Relaxed crystal structures

K4GeO4 (C2/c), relaxed in PBE:
{"group": "C2/c", "cell": {"a": 6.716, "b": 12.015, "c": 9.087, "beta": 106.96}, "sites": [["K", "8f", 0.1315, 0.1145, 0.4485], ["K", "8f", 0.2246, 0.3602, 0.1371], ["Ge", "4e", 0, 0.6271, 0.25], ["O", "8f", 0.0543, 0.2803, 0.6099], ["O", "8f", 0.226, 0.4574, 0.8346]]}
